Relaxed surfaces of Au (P63/mmc)

Miller indices refer to the conventional cell with roughly a = 2.9 Å, c = 9.7 Å. A slab's termination, or an adsorbate's site, needn't be the most stable one. Unless it was free, the lattice is the bulk crystal's, which may come from another functional.

A (10-10) slab (Au24), relaxed in r2SCAN with the first 8 atoms held:
24
Lattice="2.8938 0 0 0 9.6807 0 0 0 28.4212" pbc="T T F"
Au 0 7.261 12.122
Au 1.447 0 12.958
Au 1.447 4.84 12.958
Au 0 2.42 13.793
Au 1.447 7.261 14.628
Au 0 0 15.464
Au 0 4.84 15.464
Au 1.447 2.42 16.299
Au 0 7.261 7.318
Au 1.447 0.009 7.89
Au 1.447 4.832 7.89
Au 0 2.42 8.496
Au 1.447 7.261 9.735
Au 0 0.062 10.43
Au 0 4.779 10.43
Au 1.447 2.42 11.229
Au 0 7.261 17.193
Au 1.447 4.902 17.991
Au 1.447 9.619 17.991
Au 0 2.42 18.686
Au 1.447 7.261 19.925
Au 0 4.849 20.531
Au 0 9.672 20.531
Au 1.447 2.42 21.104

A (10-13) slab (Au56), relaxed in r2SCAN:
56
Lattice="2.8938 0 0 0 24.5146 0 0 0 28.0751" pbc="T T F"
Au 0 0.229 7.374
Au 0 3.113 7.484
Au 1.447 15.364 7.542
Au 1.447 5.477 8.109
Au 0 17.709 8.1
Au 0 7.785 8.889
Au 0 13.401 8.916
Au 1.447 19.989 8.884
Au 1.447 22.829 8.853
Au 0 10.6 9.041
Au 1.447 1.515 9.432
Au 0 3.931 10.236
Au 1.447 16.029 10.212
Au 0 21.456 10.919
Au 1.447 6.287 11.004
Au 1.447 9.155 11.042
Au 0 18.447 10.957
Au 1.447 12.162 11.056
Au 0 24.348 11.209
Au 0 14.456 12.063
Au 1.447 2.309 12.151
Au 1.447 16.857 12.945
Au 0 4.754 13
Au 1.447 19.895 12.957
Au 0 7.697 13.104
Au 0 10.662 13.088
Au 1.447 22.816 13.13
Au 0 0.749 14.038
Au 1.447 13.006 14.038
Au 1.447 3.196 14.945
Au 0 15.349 14.987
Au 0 18.315 14.971
Au 1.447 6.117 15.118
Au 1.447 9.155 15.13
Au 0 21.258 15.075
Au 1.447 23.703 15.924
Au 0 11.556 16.012
Au 0 1.664 16.866
Au 1.447 13.85 17.019
Au 1.447 16.857 17.033
Au 0 7.564 17.118
Au 1.447 19.725 17.071
Au 0 4.556 17.156
Au 0 22.081 17.839
Au 1.447 9.983 17.863
Au 1.447 24.497 18.643
Au 0 15.412 19.035
Au 1.447 3.183 19.222
Au 1.447 6.023 19.191
Au 0 12.611 19.159
Au 0 18.227 19.186
Au 0 8.303 19.975
Au 1.447 20.535 19.967
Au 1.447 10.648 20.533
Au 0 22.898 20.591
Au 0 1.268 20.701

A (0001) slab (Au8), relaxed in r2SCAN with the first 4 atoms held:
8
Lattice="2.8938 0 0 -1.4469 2.5061 0 0 0 31.1613" pbc="T T F"
Au 0 0 11.95
Au 1.447 0.835 14.371
Au 0 0 16.791
Au 0 1.671 19.211
Au 0 0 7.107
Au 0 1.671 9.548
Au 0 0 21.615
Au 1.447 0.835 24.044

A (10-11) slab (Au24), relaxed in r2SCAN with the first 8 atoms held:
24
Lattice="2.8938 0 0 1.4469 9.9999 0 0 0 27.7658" pbc="T T F"
Au 1.447 8.744 11.962
Au 1.447 5.982 12.973
Au 2.894 3.43 13.175
Au 1.447 0.877 13.377
Au 2.894 8.116 14.388
Au 2.894 5.354 15.399
Au 1.447 2.802 15.601
Au 2.894 0.249 15.804
Au 2.894 0.213 7.385
Au 1.447 7.347 8.125
Au 2.894 4.895 8.224
Au 1.447 2.472 8.256
Au 2.894 9.38 9.618
Au 2.894 6.581 10.578
Au 1.447 4.039 10.719
Au 2.894 1.546 10.894
Au 1.447 7.431 16.843
Au 1.447 4.775 17.867
Au 2.894 2.119 17.98
Au 2.894 9.536 18.137
Au 2.894 6.7 19.537
Au 2.894 3.891 20.194
Au 1.447 1.429 20.477
Au 1.447 8.958 20.504

A (30-32) slab (Au52), relaxed in r2SCAN with the first 18 atoms held:
52
Lattice="2.8938 0 0 0 29.4716 0 0 0 24.9215" pbc="T T F"
Au 0 8.687 10.814
Au 1.447 23.423 10.814
Au 1.447 15.984 11.226
Au 0 20.896 11.226
Au 0 13.457 11.638
Au 1.447 28.193 11.638
Au 0 6.018 12.049
Au 1.447 10.93 12.049
Au 1.447 3.491 12.461
Au 0 18.227 12.461
Au 0 0.964 12.872
Au 1.447 25.524 12.872
Au 1.447 8.261 13.284
Au 0 22.997 13.284
Au 0 15.558 13.696
Au 1.447 20.47 13.696
Au 1.447 13.031 14.107
Au 0 27.767 14.107
Au 0 6.925 7.302
Au 1.447 4.437 7.473
Au 0 19.247 7.77
Au 0 2.008 7.967
Au 1.447 26.435 8.076
Au 1.447 9.2 8.325
Au 0 23.992 8.31
Au 1.447 21.556 8.592
Au 0 16.395 8.743
Au 0 28.74 8.871
Au 1.447 13.908 9.125
Au 0 11.422 9.447
Au 1.447 6.438 9.674
Au 0 3.916 10.04
Au 1.447 18.628 10.054
Au 1.447 1.291 10.372
Au 0 26.001 10.482
Au 0 10.453 14.439
Au 1.447 5.691 14.549
Au 0 3.066 14.881
Au 1.447 17.826 14.867
Au 1.447 0.544 15.248
Au 0 25.032 15.474
Au 1.447 22.546 15.797
Au 0 7.714 16.05
Au 0 20.059 16.179
Au 1.447 14.898 16.329
Au 0 12.462 16.611
Au 1.447 27.254 16.597
Au 1.447 10.019 16.846
Au 0 4.974 16.955
Au 0 17.207 17.151
Au 1.447 2.546 17.449
Au 0 0.058 17.62

A (10-11) slab (Au48), relaxed in r2SCAN with the first 18 atoms held:
48
Lattice="2.8938 0 0 0 19.9997 0 0 0 28.7767" pbc="T T F"
Au 1.447 8.744 11.962
Au 0 18.744 11.962
Au 1.447 5.982 12.973
Au 0 15.982 12.973
Au 0 3.43 13.175
Au 1.447 13.43 13.175
Au 1.447 0.877 13.377
Au 0 10.877 13.377
Au 0 8.116 14.388
Au 1.447 18.116 14.388
Au 0 5.354 15.399
Au 1.447 15.354 15.399
Au 1.447 2.802 15.601
Au 0 12.802 15.601
Au 0 0.249 15.804
Au 1.447 10.249 15.804
Au 1.447 7.488 16.814
Au 0 17.487 16.814
Au 0 0.163 7.371
Au 0 17.252 8.12
Au 1.447 14.773 8.245
Au 1.447 2.414 8.304
Au 0 4.853 8.285
Au 1.447 7.306 8.285
Au 0 12.325 8.574
Au 0 9.53 9.274
Au 1.447 19.336 9.598
Au 0 6.637 10.636
Au 1.447 16.588 10.567
Au 1.447 4.036 10.735
Au 0 14.072 10.793
Au 0 1.522 10.89
Au 1.447 11.432 10.919
Au 1.447 4.71 17.887
Au 0 14.799 17.858
Au 0 2.196 18.042
Au 1.447 12.159 17.984
Au 1.447 19.594 18.141
Au 0 9.644 18.209
Au 0 6.895 19.179
Au 1.447 16.702 19.503
Au 1.447 13.906 20.203
Au 1.447 1.379 20.492
Au 0 3.818 20.473
Au 0 11.458 20.531
Au 0 18.925 20.492
Au 1.447 8.98 20.657
Au 1.447 6.068 21.405

A (20-21) slab (Au36), relaxed in r2SCAN with the first 15 atoms held:
36
Lattice="2.8938 0 0 1.4469 19.523 0 0 0 25.3006" pbc="T T F"
Au 2.894 1.971 10.734
Au 1.447 9.279 10.838
Au 2.894 16.587 10.942
Au 1.447 14.079 11.459
Au 2.894 11.572 11.977
Au 1.447 18.88 12.081
Au 1.447 6.664 12.184
Au 2.894 4.157 12.702
Au 1.447 1.65 13.22
Au 2.894 8.957 13.323
Au 1.447 16.265 13.427
Au 2.894 13.758 13.945
Au 1.447 11.25 14.463
Au 2.894 18.558 14.566
Au 2.894 6.343 14.67
Au 2.894 0.217 7.354
Au 1.447 7.462 7.422
Au 2.894 4.993 7.659
Au 1.447 2.565 7.996
Au 2.894 9.75 8.335
Au 1.447 16.914 8.448
Au 2.894 14.453 8.916
Au 1.447 11.997 9.358
Au 2.894 19.19 9.658
Au 2.894 6.971 9.809
Au 1.447 4.427 10.201
Au 1.447 3.8 15.154
Au 2.894 1.317 15.616
Au 1.447 8.555 16.01
Au 2.894 15.88 16.069
Au 1.447 13.412 16.478
Au 2.894 10.918 16.849
Au 1.447 5.857 17.109
Au 1.447 18.159 17.076
Au 2.894 3.44 17.732
Au 1.447 0.958 18.012

A (20-21) slab (Au72), relaxed in r2SCAN with the first 30 atoms held:
72
Lattice="2.8938 0 0 0 39.046 0 0 0 25.4041" pbc="T T F"
Au 0 1.971 10.734
Au 1.447 21.494 10.734
Au 1.447 9.279 10.838
Au 0 28.802 10.838
Au 0 16.587 10.942
Au 1.447 36.11 10.942
Au 1.447 14.079 11.459
Au 0 33.602 11.459
Au 0 11.572 11.977
Au 1.447 31.095 11.977
Au 1.447 18.88 12.081
Au 0 38.403 12.081
Au 1.447 6.664 12.184
Au 0 26.187 12.184
Au 0 4.157 12.702
Au 1.447 23.68 12.702
Au 1.447 1.65 13.22
Au 0 21.173 13.22
Au 0 8.957 13.323
Au 1.447 28.48 13.323
Au 1.447 16.265 13.427
Au 0 35.788 13.427
Au 0 13.758 13.945
Au 1.447 33.281 13.945
Au 1.447 11.25 14.463
Au 0 30.773 14.463
Au 0 18.558 14.566
Au 1.447 38.081 14.566
Au 0 6.343 14.67
Au 1.447 25.866 14.67
Au 0 0.204 7.352
Au 1.447 7.454 7.425
Au 0 26.883 7.393
Au 0 4.982 7.669
Au 1.447 24.398 7.677
Au 1.447 2.55 8.015
Au 0 9.744 8.337
Au 0 21.983 8.296
Au 1.447 29.203 8.327
Au 0 36.416 8.456
Au 1.447 16.936 8.556
Au 0 14.447 8.921
Au 1.447 33.947 8.933
Au 0 31.477 9.342
Au 1.447 11.991 9.366
Au 0 19.288 9.4
Au 1.447 38.704 9.657
Au 0 6.971 9.81
Au 1.447 26.52 9.787
Au 1.447 4.429 10.203
Au 0 24.039 10.251
Au 1.447 3.798 15.153
Au 0 23.408 15.201
Au 0 1.317 15.617
Au 1.447 20.866 15.595
Au 0 28.179 15.747
Au 1.447 8.549 16.004
Au 0 15.846 16.038
Au 1.447 35.406 16.063
Au 1.447 13.39 16.483
Au 0 32.936 16.471
Au 0 10.901 16.848
Au 1.447 30.467 16.948
Au 1.447 5.854 17.108
Au 1.447 18.093 17.067
Au 0 37.68 17.077
Au 0 25.287 17.389
Au 0 3.439 17.727
Au 1.447 22.855 17.735
Au 1.447 0.954 18.011
Au 0 20.383 17.98
Au 1.447 27.632 18.052
